Relaxed crystal structures

SrRhSb (P21/c), relaxed in r2SCAN+rVV10:
{"group": "P2_1/c", "cell": {"a": 6.576, "b": 6.676, "c": 8.258, "beta": 121.73}, "sites": [["Sr", "4e", 0.2088, 0.1388, 0.4083], ["Rh", "4e", 0.3751, 0.5968, 0.319], ["Sb", "4e", 0.2595, 0.6346, 0.5688]]}

SrPdSb (P-6m2), relaxed in r2SCAN+rVV10:
{"group": "P-6m2", "cell": {"a": 4.539, "c": 4.51}, "sites": [["Sr", "1a", 0, 0, 0], ["Pd", "1d", "1/3", "2/3", 0.5], ["Sb", "1f", "2/3", "1/3", 0.5]]}

SrPdSb (Pnma), relaxed in PBEsol:
{"group": "Pnma", "cell": {"a": 7.691, "b": 4.706, "c": 7.953}, "sites": [["Sr", "4c", -0.0089, 0.25, 0.6966], ["Pd", "4c", 0.1826, 0.25, 0.0828], ["Sb", "4c", 0.312, 0.25, 0.4087]]}

SrZnSi (P63/mmc), relaxed in r2SCAN+rVV10:
{"group": "P6_3/mmc", "cell": {"a": 4.265, "c": 8.996}, "sites": [["Sr", "2a", 0, 0, 0], ["Zn", "2c", "1/3", "2/3", 0.25], ["Si", "2d", "1/3", "2/3", 0.75]]}

SrLaPd (Cmcm), relaxed in r2SCAN+rVV10:
{"group": "Cmcm", "cell": {"a": 4.035, "b": 23.296, "c": 4.406}, "sites": [["Sr", "4c", 0, 0.1844, 0.25], ["La", "4c", 0, 0.4359, 0.25], ["Pd", "4c", 0, 0.0436, 0.25]]}

SrLaPd (Pnma), relaxed in r2SCAN+rVV10:
{"group": "Pnma", "cell": {"a": 7.869, "b": 5.131, "c": 9.071}, "sites": [["Sr", "4c", 0.0206, 0.25, 0.6688], ["La", "4c", 0.1412, 0.25, 0.0831], ["Pd", "4c", 0.2797, 0.25, 0.4035]]}

SrScPt (P4/nmm), relaxed in r2SCAN+rVV10:
{"group": "P4/nmm", "origin": 2, "cell": {"a": 4.515, "c": 7.85}, "sites": [["Sr", "2c", 0.25, 0.25, 0.3565], ["Sc", "2a", 0.75, 0.25, 0], ["Pt", "2c", 0.25, 0.25, 0.8086]]}

SrPtSn (Pnma), relaxed in r2SCAN+rVV10:
{"group": "Pnma", "cell": {"a": 7.659, "b": 4.726, "c": 7.983}, "sites": [["Sr", "4c", 0.0201, 0.25, 0.182], ["Pt", "4c", 0.2988, 0.25, 0.8937], ["Sn", "4c", 0.1621, 0.25, 0.5752]]}
